Relaxed point defects in CaAl2Ge2O8 (P-3)

Each is one defect in a periodic cell, named by the atoms that it adds and removes. Nearby atoms may have rearranged, and its site needn't be the most stable one. Unless it was free, the lattice is the bulk crystal's, which may come from another functional.

One interstitial Ca atom (Al16Ca9Ge16O64, charge +1, atomic moments summing to 0.5 μB), relaxed in r2SCAN:
105
Lattice="-5.2332 -9.0642 0 -10.4664 0 0 0 0 -14.992" pbc="T T T"
O -7.173 -9.059 -13.586
O -4.292 -7.376 -13.588
O -12.136 -6.147 -13.608
O -9.787 -4.519 -13.607
O -4.569 -4.52 -13.57
O -6.906 -2.843 -13.585
O -1.665 -2.827 -13.585
O -9.485 -1.622 -13.562
O -12.305 -9.032 -13.545
O -9.583 -7.459 -13.538
O -6.925 -6.182 -13.541
O -4.324 -1.575 -13.511
Ge -7.877 -7.555 -12.95
Ge -13.099 -7.509 -12.99
Al -10.484 -6.008 -13.004
Al -5.259 -6.03 -12.956
Ge -10.465 -2.993 -12.979
Al -7.839 -1.48 -12.968
Al -2.627 -1.496 -12.956
Ge -5.254 -3.009 -12.943
Ca -10.567 -8.885 -11.305
O -12.85 -7.635 -11.264
O -10.462 -6.283 -11.296
O -5.239 -6.103 -11.255
O -10.411 -3.035 -11.258
O -2.793 -1.45 -11.25
O -7.556 -1.315 -11.268
O -8.135 -7.738 -11.231
O -5.24 -2.859 -11.219
Al -13.091 -7.546 -9.553
Ge -10.455 -6.029 -9.567
Al -10.459 -3.01 -9.556
Ge -7.834 -1.494 -9.55
Al -7.862 -7.562 -9.53
Ge -5.241 -6.044 -9.534
Al -5.226 -3.021 -9.514
Ge -2.627 -1.522 -9.527
O -11.381 -7.482 -9.019
O -11.157 -4.525 -8.952
O -8.8 -2.854 -8.954
O -13.782 -9.047 -8.935
O -6.221 -7.404 -8.93
O -14.036 -6.206 -8.933
O -8.802 -6.19 -8.933
O -5.919 -4.521 -8.913
O -3.583 -2.876 -8.886
O -11.427 -1.667 -8.938
O -6.151 -1.61 -8.935
O -3.374 -0.001 -8.931
Ca -15.696 -9.061 -7.483
Ca -7.854 -4.531 -7.48
Ca -2.618 -4.529 -7.474
Ca -10.468 -9.06 -7.398
O -9.486 -7.357 -6.104
O -4.265 -7.362 -6.114
O -12.092 -6.239 -6.134
O -6.865 -6.213 -6.114
O -9.813 -4.533 -6.122
O -4.567 -4.534 -6.107
O -6.876 -2.829 -6.117
O -1.647 -2.832 -6.117
O -9.487 -1.693 -6.124
O -4.252 -1.687 -6.097
O -7.201 -0.004 -6.104
O -1.959 0.001 -6.116
Ge -13.091 -7.549 -5.46
Ge -7.841 -7.544 -5.457
Al -10.466 -6.036 -5.464
Al -5.233 -6.036 -5.46
Ge -10.471 -3.018 -5.465
Ge -5.235 -3.021 -5.458
Al -7.859 -1.512 -5.463
Al -2.615 -1.507 -5.465
O -10.463 -6.029 -3.769
O -5.238 -6.037 -3.764
O -10.468 -3.015 -3.752
O -7.874 -1.494 -3.767
O -2.619 -1.515 -3.769
O -13.089 -7.532 -3.747
O -7.842 -7.54 -3.745
O -5.246 -3.019 -3.745
Al -13.096 -7.535 -2.051
Ge -10.478 -6.023 -2.057
Ge -5.239 -6.027 -2.052
Al -10.48 -3.01 -2.056
Al -5.246 -3.009 -2.051
Ge -7.873 -1.497 -2.056
Ge -2.621 -1.496 -2.059
Al -7.853 -7.528 -2.049
O -13.749 -9.041 -1.39
O -8.509 -9.039 -1.415
O -11.459 -7.358 -1.414
O -6.225 -7.349 -1.39
O -8.84 -6.218 -1.388
O -3.596 -6.208 -1.4
O -11.149 -4.511 -1.41
O -5.9 -4.513 -1.398
O -8.85 -2.827 -1.399
O -3.621 -2.803 -1.385
O -6.228 -1.688 -1.414
O -0.981 -1.683 -1.406
Ca -10.469 -9.061 -0.128
Ca -5.258 -9.053 -0.039
Ca -7.849 -4.506 -0.039
Ca -2.635 -4.504 -0.042

One interstitial Al atom (Al17Ca8Ge16O64, charge +3), loosely relaxed in r2SCAN:
105
Lattice="-5.2332 -9.0642 0 -10.4664 0 0 0 0 -14.992" pbc="T T T"
O -9.477 -7.358 -13.797
O -11.95 -2.739 -13.667
O -7.101 -9.017 -13.643
O -4.384 -7.268 -13.642
O -6.95 -6.093 -13.587
O -12.169 -6.01 -13.606
O -9.731 -4.531 -13.635
O -4.543 -4.436 -13.508
O -4.175 -1.565 -13.488
O -6.809 -2.657 -13.441
O -9.371 -1.542 -13.271
Al -10.45 -6.052 -13.163
O -12.178 -8.761 -13.103
Ge -7.855 -7.526 -13.078
Ge -13.245 -7.254 -13.023
Ge -10.36 -3.008 -12.952
Al -2.488 -1.459 -12.963
Al -5.34 -5.904 -12.95
Ge -5.142 -2.907 -12.849
Al -7.72 -1.357 -12.749
O -10.648 -6.777 -11.484
O -7.994 -7.662 -11.364
O -5.257 -6.01 -11.252
O -10.267 -3.409 -11.274
O -2.345 -1.698 -11.278
Al -11.68 -8.348 -11.239
O -13.243 -7.409 -11.225
O -5.223 -2.824 -11.13
O -7.292 -0.943 -11.027
Al -7.869 -7.687 -9.667
Ge -10.51 -6.22 -9.748
Al -10.45 -3.163 -9.592
Ge -2.575 -1.649 -9.573
Ge -5.364 -6.015 -9.534
O -11.536 -7.736 -9.379
Al -13.361 -7.528 -9.438
Al -5.238 -3.03 -9.435
Ge -7.798 -1.483 -9.337
O -8.915 -6.369 -9.074
O -11.205 -4.744 -9.125
O -6.271 -7.431 -8.982
O -8.775 -2.902 -9.035
O -3.306 -0.122 -9.026
O -6.026 -4.512 -8.905
O -3.577 -2.937 -8.883
O -11.404 -1.863 -8.9
O -8.67 -0.018 -8.864
O -3.722 -6.168 -8.828
O -6.187 -1.719 -8.69
Ca -7.885 -4.61 -7.432
Ca -2.635 -4.536 -7.411
Ca -5.133 -0.073 -7.363
Ca -0.119 -0.068 -7.42
O -9.485 -7.353 -6.163
O -12.107 -6.351 -6.237
O -9.897 -4.562 -6.222
O -2.063 -0.055 -6.155
O -14.745 -7.458 -6.082
O -6.851 -6.287 -6.135
O -4.582 -4.596 -6.088
O -1.654 -2.862 -6.097
O -4.288 -1.782 -6.09
O -9.477 -1.733 -6.146
O -7.176 -0.075 -6.116
O -6.937 -2.938 -6.028
Ge -13.088 -7.63 -5.458
Ge -7.866 -7.58 -5.469
Al -10.508 -6.067 -5.521
Ge -10.47 -3.049 -5.476
Al -2.657 -1.563 -5.456
Al -5.23 -6.109 -5.44
Ge -5.274 -3.103 -5.418
Al -7.866 -1.558 -5.424
O -7.865 -7.638 -3.764
O -10.497 -6.03 -3.827
O -10.311 -3.062 -3.773
O -2.581 -1.592 -3.771
O -13.077 -7.489 -3.749
O -5.298 -6.033 -3.745
O -5.262 -3.018 -3.712
O -7.878 -1.369 -3.731
Al -7.799 -7.472 -2.075
Ge -10.424 -5.98 -2.114
Al -10.449 -2.975 -2.083
Ge -2.602 -1.435 -2.074
Al -13.017 -7.487 -2.049
Ge -5.184 -6.008 -2.035
Al -5.223 -2.988 -2.024
Ge -7.846 -1.436 -2.021
O -8.759 -6.105 -1.499
O -0.954 -1.643 -1.455
O -8.464 -8.977 -1.419
O -11.375 -7.313 -1.405
O -6.177 -7.333 -1.382
O -13.997 -6.163 -1.401
O -11.113 -4.481 -1.443
O -3.615 -2.708 -1.356
O -6.219 -1.69 -1.361
O -13.634 -8.971 -1.282
O -5.82 -4.499 -1.34
O -8.863 -2.72 -1.332
Ca -7.805 -4.426 -0.081
Ca -2.607 -4.372 -0.115
Ca -10.469 -0.01 -0.09
Ca -5.139 -0.015 -0.148

One interstitial Al atom (Al17Ca8Ge16O64, charge +2, atomic moments summing to 0.4 μB), loosely relaxed in r2SCAN:
105
Lattice="-5.2332 -9.0642 0 -10.4664 0 0 0 0 -14.992" pbc="T T T"
O -9.481 -7.333 -13.742
O -7.153 -9.026 -13.627
O -4.342 -7.314 -13.626
O -12.159 -6.062 -13.597
O -6.913 -6.123 -13.584
O -9.753 -4.511 -13.613
O -4.559 -4.474 -13.555
O -12.012 -2.765 -13.635
O -6.855 -2.734 -13.485
O -4.207 -1.63 -13.544
O -9.415 -1.558 -13.397
O -12.236 -8.877 -13.293
Al -10.457 -6.025 -13.096
Ge -7.858 -7.518 -13.031
Ge -13.186 -7.363 -13.019
Al -5.293 -5.954 -12.951
Ge -10.397 -2.985 -12.957
Al -2.549 -1.469 -12.958
Ge -5.187 -2.954 -12.891
Al -7.768 -1.403 -12.826
O -10.597 -6.614 -11.41
O -7.877 -7.564 -11.313
O -5.125 -6.092 -11.258
O -10.238 -3.251 -11.26
O -2.408 -1.64 -11.268
Al -11.402 -8.498 -11.235
O -13.039 -7.546 -11.242
O -5.23 -2.975 -11.174
O -7.421 -1.074 -11.108
Ge -10.501 -6.157 -9.681
Al -7.865 -7.623 -9.615
Al -10.465 -3.106 -9.574
Ge -2.597 -1.584 -9.56
Al -13.27 -7.546 -9.477
Ge -5.307 -6.03 -9.547
Al -5.245 -3.027 -9.474
Ge -7.833 -1.508 -9.413
O -11.485 -7.637 -9.228
O -11.204 -4.663 -9.08
O -8.886 -6.292 -9.016
O -8.807 -2.899 -8.969
O -3.288 -0.06 -8.967
O -6.251 -7.402 -8.945
O -3.661 -6.19 -8.861
O -5.984 -4.529 -8.917
O -3.594 -2.888 -8.887
O -11.422 -1.798 -8.9
O -8.635 -0.015 -8.884
O -6.213 -1.725 -8.751
Ca -7.873 -4.588 -7.459
Ca -2.64 -4.524 -7.446
Ca -5.178 -0.052 -7.419
Ca -0.088 -0.039 -7.446
O -9.495 -7.363 -6.152
O -12.111 -6.308 -6.204
O -9.871 -4.555 -6.19
O -14.748 -7.423 -6.088
O -6.867 -6.264 -6.127
O -4.585 -4.57 -6.094
O -1.657 -2.859 -6.101
O -9.491 -1.714 -6.125
O -4.282 -1.743 -6.096
O -7.186 -0.049 -6.106
O -2.027 -0.04 -6.14
O -6.929 -2.906 -6.044
Ge -13.094 -7.6 -5.458
Ge -7.868 -7.574 -5.47
Al -10.499 -6.06 -5.509
Ge -10.475 -3.042 -5.47
Al -2.648 -1.545 -5.462
Al -5.241 -6.082 -5.448
Ge -5.267 -3.068 -5.432
Al -7.871 -1.54 -5.431
O -7.864 -7.617 -3.762
O -10.505 -6.054 -3.813
O -5.303 -6.003 -3.753
O -10.35 -3.073 -3.762
O -2.57 -1.571 -3.773
O -13.111 -7.49 -3.746
O -5.253 -2.983 -3.723
O -7.881 -1.397 -3.735
Al -7.824 -7.494 -2.07
Ge -10.446 -5.996 -2.099
Al -10.459 -2.988 -2.07
Ge -2.612 -1.455 -2.07
Al -13.048 -7.501 -2.047
Ge -5.21 -6.008 -2.042
Al -5.234 -2.988 -2.032
Ge -7.854 -1.452 -2.023
O -8.786 -6.135 -1.476
O -8.49 -9 -1.42
O -11.407 -7.329 -1.405
O -6.196 -7.339 -1.394
O -14.025 -6.173 -1.403
O -11.125 -4.493 -1.43
O -5.857 -4.496 -1.365
O -3.612 -2.75 -1.379
O -6.22 -1.681 -1.368
O -0.964 -1.656 -1.438
O -13.679 -8.99 -1.314
O -8.857 -2.755 -1.349
Ca -7.817 -4.456 -0.052
Ca -2.623 -4.411 -0.08
Ca -5.171 -0.002 -0.09
Ca -0.021 -0.002 -0.065

One interstitial Ge atom (Al16Ca8Ge17O64, charge +2), loosely relaxed in r2SCAN:
105
Lattice="-5.2332 -9.0642 0 -10.4664 0 0 0 0 -14.992" pbc="T T T"
O -7.198 -9.052 -13.587
O -12.375 -9.04 -13.586
O -9.553 -7.402 -13.559
O -4.306 -7.383 -13.589
O -12.144 -6.149 -13.58
O -9.782 -4.502 -13.616
O -4.584 -4.537 -13.59
O -6.897 -2.829 -13.591
O -1.646 -2.824 -13.594
O -4.279 -1.657 -13.563
O -6.918 -6.177 -13.507
O -9.508 -1.624 -13.525
Ge -13.12 -7.523 -13.058
Al -10.472 -5.984 -13.053
Ge -10.473 -2.995 -12.957
Ge -5.248 -3.016 -12.958
Al -7.848 -1.496 -12.961
Al -2.627 -1.502 -12.957
Ge -7.873 -7.554 -12.944
Al -5.257 -6.025 -12.938
O -12.79 -7.652 -11.288
O -10.488 -6.328 -11.296
O -2.587 -1.53 -11.257
O -7.732 -1.383 -11.255
O -8.007 -7.601 -11.22
O -5.07 -6.223 -11.248
O -10.408 -3.234 -11.247
O -5.251 -3.086 -11.24
Ge -10.874 -8.334 -11.14
Al -10.479 -2.998 -9.557
Al -7.829 -7.554 -9.519
Al -13.145 -7.542 -9.548
Ge -10.426 -5.973 -9.542
Ge -5.228 -6.027 -9.541
Al -5.232 -3.012 -9.543
Ge -7.853 -1.516 -9.536
Ge -2.626 -1.503 -9.542
O -11.368 -7.488 -9.143
O -13.778 -9.047 -8.942
O -8.551 -9.047 -8.912
O -6.198 -7.37 -8.906
O -14.021 -6.185 -8.927
O -8.801 -6.18 -8.933
O -11.181 -4.526 -8.944
O -5.912 -4.522 -8.924
O -8.834 -2.853 -8.932
O -3.6 -2.836 -8.898
O -6.193 -1.656 -8.918
O -0.966 -1.667 -8.932
Ca -0.008 -0.006 -7.452
Ca -7.824 -4.511 -7.442
Ca -2.652 -4.493 -7.438
Ca -5.207 -0.053 -7.395
O -12.081 -6.253 -6.178
O -9.486 -7.369 -6.124
O -4.256 -7.363 -6.117
O -6.867 -6.224 -6.112
O -9.808 -4.543 -6.134
O -4.584 -4.542 -6.103
O -12.097 -2.833 -6.117
O -6.869 -2.82 -6.111
O -9.478 -1.701 -6.124
O -4.236 -1.713 -6.105
O -7.194 -0.005 -6.119
O -1.962 -0.004 -6.117
Ge -7.848 -7.552 -5.454
Ge -13.08 -7.549 -5.465
Al -5.237 -6.051 -5.451
Al -10.465 -6.046 -5.473
Ge -10.456 -3.028 -5.461
Al -7.854 -1.505 -5.456
Al -2.603 -1.513 -5.461
Ge -5.234 -3.026 -5.445
O -13.064 -7.517 -3.754
O -10.472 -6.05 -3.778
O -5.227 -6.044 -3.757
O -10.461 -3.039 -3.751
O -7.885 -1.48 -3.763
O -2.62 -1.51 -3.77
O -7.841 -7.54 -3.744
O -5.254 -3.007 -3.738
Al -13.092 -7.534 -2.055
Ge -10.482 -6.033 -2.064
Al -10.48 -3.018 -2.054
Ge -7.878 -1.489 -2.051
Ge -2.625 -1.492 -2.062
Al -7.856 -7.525 -2.048
Ge -5.236 -6.027 -2.045
Al -5.253 -3.002 -2.046
O -13.76 -9.033 -1.393
O -8.505 -9.037 -1.408
O -11.459 -7.361 -1.395
O -6.231 -7.34 -1.376
O -8.844 -6.213 -1.392
O -3.595 -6.213 -1.389
O -11.149 -4.521 -1.408
O -5.895 -4.511 -1.396
O -8.855 -2.816 -1.385
O -3.626 -2.798 -1.392
O -6.235 -1.683 -1.404
O -0.987 -1.693 -1.408
Ca -7.836 -4.506 -0.056
Ca -2.649 -4.477 -0.067
Ca -5.216 -0.02 -0.099
Ca -0.043 -0.009 -0.062

One interstitial Ge atom (Al16Ca8Ge17O64, charge +1, atomic moments summing to 0.6 μB), relaxed in r2SCAN:
105
Lattice="-5.2332 -9.0642 0 -10.4664 0 0 0 0 -14.992" pbc="T T T"
O -9.419 -7.312 -13.693
O -7.29 -0.044 -13.714
O -4.261 -7.378 -13.558
O -12.11 -6.206 -13.566
O -6.835 -6.182 -13.564
O -9.8 -4.549 -13.584
O -4.538 -4.517 -13.584
O -6.892 -2.866 -13.596
O -1.679 -2.859 -13.59
O -9.538 -1.697 -13.56
O -4.273 -1.655 -13.579
O -1.921 -0.009 -13.601
Ge -13.075 -7.583 -13.002
Ge -7.802 -7.544 -12.988
Al -10.445 -6.059 -12.995
Ge -10.506 -3.046 -12.955
Ge -5.239 -3.011 -12.958
Al -7.885 -1.547 -12.989
Al -2.622 -1.503 -12.963
Al -5.199 -6.015 -12.943
Ge -10.805 -8.475 -11.307
O -7.954 -7.595 -11.265
O -2.594 -1.52 -11.262
O -7.765 -1.425 -11.284
O -12.814 -7.69 -11.235
O -10.484 -6.368 -11.241
O -5.117 -6.154 -11.25
O -10.438 -3.217 -11.244
O -5.247 -3.038 -11.24
Al -7.851 -7.54 -9.555
Al -10.473 -2.996 -9.557
Ge -7.852 -1.5 -9.557
Al -13.114 -7.529 -9.497
Ge -10.472 -6.004 -9.489
Ge -5.248 -6.021 -9.542
Al -5.238 -3.003 -9.54
Ge -2.623 -1.492 -9.545
O -13.783 -9.048 -8.934
O -8.507 -9.038 -8.891
O -6.223 -7.361 -8.916
O -8.809 -6.179 -8.938
O -3.593 -6.185 -8.916
O -11.167 -4.497 -8.927
O -5.922 -4.51 -8.922
O -8.833 -2.835 -8.938
O -3.603 -2.823 -8.898
O -6.222 -1.689 -8.885
O -0.962 -1.66 -8.937
O -11.491 -7.297 -8.822
Ca -5.257 -9.053 -7.481
Ca -7.84 -4.498 -7.476
Ca -2.641 -4.501 -7.466
Ca -5.229 -0.006 -7.474
O -7.2 -9.054 -6.107
O -12.429 -9.044 -6.118
O -4.271 -7.352 -6.117
O -9.504 -7.348 -6.124
O -12.117 -6.19 -6.109
O -6.881 -6.203 -6.105
O -9.813 -4.518 -6.127
O -4.587 -4.524 -6.102
O -6.88 -2.816 -6.104
O -1.643 -2.815 -6.113
O -9.487 -1.672 -6.116
O -4.258 -1.677 -6.091
Ge -13.092 -7.528 -5.466
Ge -7.864 -7.537 -5.463
Al -10.477 -6.022 -5.474
Al -5.246 -6.032 -5.456
Ge -10.467 -3.004 -5.462
Al -7.854 -1.486 -5.466
Al -2.619 -1.496 -5.455
Ge -5.242 -3.008 -5.444
O -7.867 -7.571 -3.75
O -13.086 -7.515 -3.754
O -10.471 -6.026 -3.778
O -5.256 -6.048 -3.759
O -7.836 -1.49 -3.771
O -2.611 -1.531 -3.76
O -10.445 -3.007 -3.749
O -5.24 -3.027 -3.734
Al -13.09 -7.541 -2.058
Al -7.856 -7.546 -2.054
Ge -10.472 -6.031 -2.066
Al -10.467 -3.01 -2.051
Ge -7.853 -1.501 -2.06
Ge -5.244 -6.038 -2.046
Al -5.24 -3.014 -2.038
Ge -2.62 -1.503 -2.048
O -8.52 -9.051 -1.406
O -13.764 -9.048 -1.433
O -11.455 -7.359 -1.405
O -6.227 -7.367 -1.391
O -8.824 -6.208 -1.43
O -3.601 -6.225 -1.394
O -11.132 -4.517 -1.408
O -5.898 -4.521 -1.391
O -8.834 -2.828 -1.398
O -3.607 -2.828 -1.39
O -6.212 -1.683 -1.402
O -0.977 -1.689 -1.398
Ca -10.466 -9.061 -0.044
Ca -7.855 -4.542 -0.034
Ca -2.625 -4.523 -0.042
Ca -10.452 -0.005 -0.034

O in place of one Ca atom (Al16Ca7Ge16O65, charge -2), loosely relaxed in r2SCAN:
104
Lattice="-5.2332 -9.0642 0 -10.4664 0 0 0 0 -14.992" pbc="T T T"
Ca -7.845 -4.411 -14.99
O -9.28 -1.925 -13.821
O -7.218 -8.998 -13.669
O -6.725 -2.757 -13.651
O -12.34 -9.027 -13.571
O -9.48 -7.375 -13.616
O -4.229 -7.271 -13.587
O -12.084 -6.207 -13.62
O -9.786 -4.567 -13.615
O -12.129 -2.941 -13.606
O -6.897 -6.094 -13.493
O -4.492 -4.504 -13.514
O -4.138 -1.64 -13.512
Ge -10.433 -2.981 -13.078
Al -7.804 -1.494 -13.053
Ge -13.094 -7.532 -12.986
Al -10.468 -6.039 -12.995
Ge -7.853 -7.46 -12.932
Al -5.211 -6.014 -12.94
Ge -5.137 -2.971 -12.905
Al -2.463 -1.558 -12.832
O -1.013 -0.473 -12.601
O -10.35 -6.051 -11.286
O -10.515 -2.95 -11.335
O -7.932 -1.429 -11.337
O -7.912 -7.69 -11.229
O -12.984 -7.466 -11.25
O -5.286 -6.08 -11.225
O -5.439 -3.118 -11.204
O -2.943 -1.814 -11.181
Al -13.094 -7.545 -9.568
Ge -10.469 -6.047 -9.583
Al -10.475 -3.012 -9.649
Ge -7.867 -1.498 -9.632
Al -7.864 -7.58 -9.537
Ge -5.257 -6.044 -9.522
Al -5.261 -3.029 -9.521
Ge -2.663 -1.563 -9.513
O -11.141 -4.515 -8.973
O -8.836 -2.852 -8.988
O -13.769 -9.056 -8.942
O -11.458 -7.36 -8.899
O -6.24 -7.38 -8.871
O -8.832 -6.243 -8.898
O -3.606 -6.235 -8.882
O -6.233 -1.666 -8.938
O -0.985 -1.704 -8.94
O -3.283 -0.02 -8.872
O -5.917 -4.536 -8.847
O -3.659 -2.857 -8.784
Ca -10.482 -9.058 -7.509
Ca -13.076 -4.546 -7.501
Ca -7.879 -4.534 -7.517
Ca -0.011 -0.006 -7.518
O -12.441 -9.061 -6.159
O -6.875 -2.838 -6.165
O -9.487 -1.705 -6.17
O -7.182 -9.06 -6.074
O -9.494 -7.373 -6.094
O -4.272 -7.381 -6.092
O -12.101 -6.223 -6.115
O -6.879 -6.208 -6.074
O -9.837 -4.535 -6.148
O -4.561 -4.547 -6.111
O -1.669 -2.812 -6.131
O -4.276 -1.674 -6.104
Ge -13.085 -7.555 -5.453
Al -10.47 -6.041 -5.453
Ge -10.486 -3.013 -5.488
Ge -5.242 -3.029 -5.473
Al -7.852 -1.513 -5.513
Ge -7.854 -7.546 -5.411
Al -5.233 -6.041 -5.43
Al -2.641 -1.499 -5.437
O -12.969 -7.527 -3.754
O -10.402 -5.975 -3.767
O -5.3 -3.092 -3.769
O -10.534 -2.982 -3.787
O -7.844 -1.495 -3.831
O -2.75 -1.493 -3.753
O -7.873 -7.544 -3.705
O -5.181 -6.064 -3.745
Al -10.457 -2.991 -2.066
Al -5.223 -3.033 -2.061
Ge -7.842 -1.487 -2.095
Al -13.053 -7.548 -2.033
Al -7.82 -7.546 -1.983
Ge -5.214 -6.064 -2.005
Ge -10.429 -6.021 -2.039
Ge -2.601 -1.491 -2.019
O -8.77 -2.908 -1.574
O -13.993 -6.173 -1.46
O -6.183 -1.69 -1.471
O -13.649 -9.052 -1.446
O -8.545 -9.045 -1.397
O -11.398 -7.366 -1.421
O -6.228 -7.317 -1.375
O -8.794 -6.19 -1.386
O -11.113 -4.509 -1.429
O -5.862 -4.52 -1.387
O -3.606 -2.834 -1.413
O -11.453 -1.73 -1.445
Ca -2.613 -4.527 -0.022
Ca -5.233 -0.048 -0.011

O in place of one Ca atom (Al16Ca7Ge16O65, charge -1, atomic moments summing to 0.9 μB), loosely relaxed in r2SCAN:
104
Lattice="-5.2332 -9.0642 0 -10.4664 0 0 0 0 -14.992" pbc="T T T"
O -9.474 -1.76 -13.669
O -12.372 -9.032 -13.565
O -9.458 -7.409 -13.586
O -4.221 -7.253 -13.579
O -12.063 -6.205 -13.616
O -9.746 -4.577 -13.62
O -4.554 -4.474 -13.569
O -12.136 -2.959 -13.612
O -6.87 -2.78 -13.642
O -4.224 -1.651 -13.595
O -7.193 -9.033 -13.545
O -6.875 -6.1 -13.503
Ge -13.085 -7.519 -12.971
Al -10.453 -6.053 -12.985
Ge -10.45 -3.053 -13.03
Ge -5.248 -2.964 -12.963
Al -7.886 -1.466 -13.021
Ge -7.865 -7.378 -12.861
Al -5.188 -5.988 -12.93
Al -2.588 -1.642 -12.941
O -0.905 -0.388 -12.719
O -10.276 -6.085 -11.284
O -10.548 -3.04 -11.303
O -2.747 -1.555 -11.25
O -7.924 -1.454 -11.307
O -7.76 -7.686 -11.191
O -12.983 -7.448 -11.243
O -5.267 -6.034 -11.222
O -5.323 -3.01 -11.244
Al -13.075 -7.535 -9.554
Ge -10.446 -6.057 -9.573
Al -10.466 -3.033 -9.611
Ge -7.867 -1.49 -9.597
Al -7.824 -7.565 -9.484
Ge -5.226 -6.026 -9.51
Al -5.261 -3.01 -9.549
Ge -2.631 -1.528 -9.536
O -11.132 -4.539 -8.959
O -8.829 -2.85 -8.967
O -13.768 -9.041 -8.935
O -11.428 -7.379 -8.913
O -14.039 -6.206 -8.888
O -8.807 -6.231 -8.894
O -5.914 -4.513 -8.882
O -3.62 -2.857 -8.897
O -11.435 -1.704 -8.945
O -6.223 -1.659 -8.936
O -3.268 -0.009 -8.87
O -6.195 -7.365 -8.849
Ca -10.476 -9.061 -7.494
Ca -13.065 -4.53 -7.497
Ca -7.87 -4.528 -7.501
Ca -10.466 -0.016 -7.494
O -6.866 -2.839 -6.17
O -7.183 -9.058 -6.081
O -9.498 -7.375 -6.097
O -4.271 -7.385 -6.112
O -12.104 -6.23 -6.129
O -6.89 -6.209 -6.072
O -4.563 -4.561 -6.133
O -9.831 -4.534 -6.135
O -1.657 -2.818 -6.112
O -9.482 -1.709 -6.148
O -4.255 -1.692 -6.129
O -7.201 -0.009 -6.149
Ge -13.088 -7.562 -5.47
Al -10.475 -6.043 -5.464
Ge -10.477 -3.017 -5.462
Ge -5.231 -3.039 -5.498
Al -7.845 -1.524 -5.5
Ge -7.859 -7.551 -5.413
Al -5.238 -6.053 -5.447
Al -2.631 -1.499 -5.438
O -13.01 -7.554 -3.766
O -5.212 -6.102 -3.76
O -10.44 -5.981 -3.776
O -5.256 -3.095 -3.792
O -10.5 -2.982 -3.757
O -7.83 -1.55 -3.815
O -7.903 -7.57 -3.705
O -2.718 -1.486 -3.75
Al -13.082 -7.571 -2.052
Ge -10.464 -6.02 -2.056
Al -5.214 -3.04 -2.09
Ge -7.848 -1.513 -2.086
Al -7.851 -7.559 -1.99
Ge -5.239 -6.085 -2.029
Al -10.472 -2.989 -2.039
Ge -2.605 -1.5 -2.022
O -14.023 -6.201 -1.466
O -8.792 -2.901 -1.496
O -6.187 -1.721 -1.462
O -8.549 -9.063 -1.364
O -11.434 -7.36 -1.425
O -8.838 -6.214 -1.385
O -11.133 -4.514 -1.414
O -5.862 -4.528 -1.417
O -3.605 -2.849 -1.417
O -1.003 -1.734 -1.399
O -8.411 -0.01 -1.429
O -6.273 -7.302 -1.349
Ca -2.642 -4.562 -0.067
Ca -7.815 -4.495 -0.083
Ca -5.301 -0.028 -0.072

O in place of one Al atom (Al15Ca8Ge16O65, charge +1), loosely relaxed in r2SCAN:
104
Lattice="-5.2332 -9.0642 0 -10.4664 0 0 0 0 -14.992" pbc="T T T"
Ca -10.47 -9.008 -14.979
O -14.746 -7.471 -13.807
O -6.87 -6.03 -13.735
O -4.267 -1.76 -13.652
O -7.187 -9.024 -13.603
O -9.363 -7.305 -13.551
O -4.945 -4.65 -13.646
O -9.797 -4.513 -13.576
O -1.671 -2.836 -13.597
O -6.989 -2.72 -13.584
O -12.108 -6.139 -13.538
O -9.535 -1.624 -13.535
O -12.321 -8.947 -13.364
Ge -13.227 -7.433 -13.081
Ge -5.363 -2.977 -12.98
Al -2.636 -1.487 -12.999
Ge -7.705 -7.479 -12.929
Al -10.437 -6.031 -12.943
Ge -10.488 -3 -12.95
Al -7.913 -1.381 -12.895
O -5.831 -5.453 -12.83
O -10.555 -6.254 -11.255
O -5.157 -3.095 -11.294
O -2.619 -1.358 -11.303
O -13.531 -7.15 -11.153
O -7.467 -7.244 -11.238
O -10.501 -3.119 -11.235
O -7.846 -1.379 -11.195
O -4.565 -7.007 -11.061
Al -7.794 -7.544 -9.566
Al -5.2 -3.095 -9.597
Ge -2.607 -1.515 -9.591
Ge -5.093 -6.226 -9.452
Ge -10.454 -6.092 -9.547
Al -10.48 -3.071 -9.539
Ge -7.846 -1.567 -9.492
Al -13.072 -7.59 -9.4
O -5.849 -4.673 -9.114
O -8.513 -9.047 -8.987
O -11.403 -7.484 -8.957
O -3.569 -2.876 -8.968
O -8.802 -6.241 -8.932
O -11.14 -4.589 -8.909
O -8.835 -2.911 -8.909
O -6.193 -1.813 -8.895
O -11.443 -1.728 -8.92
O -8.51 -0.039 -8.859
O -6.194 -7.437 -8.813
O -13.972 -6.265 -8.679
Ca -7.826 -4.579 -7.498
Ca -5.181 -0.061 -7.491
Ca -13.042 -4.488 -7.436
Ca -10.483 -0.079 -7.433
O -14.734 -7.436 -6.063
O -9.5 -7.394 -6.115
O -12.101 -6.244 -6.121
O -6.865 -6.246 -6.109
O -9.788 -4.566 -6.115
O -4.576 -4.58 -6.132
O -6.859 -2.873 -6.123
O -12.074 -2.833 -6.093
O -4.22 -1.751 -6.136
O -9.446 -1.728 -6.122
O -7.155 -0.026 -6.128
O -1.968 -0.022 -6.102
Ge -13.068 -7.585 -5.46
Ge -7.857 -7.567 -5.455
Al -10.469 -6.066 -5.464
Al -5.229 -6.082 -5.453
Ge -5.219 -3.062 -5.465
Ge -10.429 -3.047 -5.454
Al -7.814 -1.532 -5.478
Al -2.608 -1.53 -5.444
O -10.487 -6.017 -3.766
O -5.246 -6.032 -3.76
O -5.213 -3.01 -3.756
O -7.831 -1.524 -3.782
O -2.644 -1.496 -3.753
O -13.022 -7.583 -3.747
O -7.886 -7.545 -3.744
O -10.456 -3.009 -3.746
Al -13.086 -7.502 -2.051
Ge -10.47 -6.005 -2.054
Al -10.487 -2.97 -2.053
Al -5.247 -2.991 -2.058
Ge -7.843 -1.451 -2.072
Al -7.865 -7.527 -2.046
Ge -5.258 -6.005 -2.043
Ge -2.652 -1.483 -2.039
O -3.583 -6.147 -1.462
O -13.726 -9.011 -1.403
O -8.547 -9.028 -1.393
O -11.462 -7.31 -1.362
O -6.232 -7.347 -1.416
O -8.826 -6.184 -1.407
O -11.123 -4.485 -1.396
O -5.94 -4.483 -1.426
O -3.616 -2.831 -1.391
O -8.861 -2.75 -1.409
O -6.206 -1.653 -1.404
O -1.009 -1.67 -1.403
Ca -13.064 -4.538 -0.06
Ca -7.925 -4.394 -0.095
Ca -5.247 -9.03 -0.043
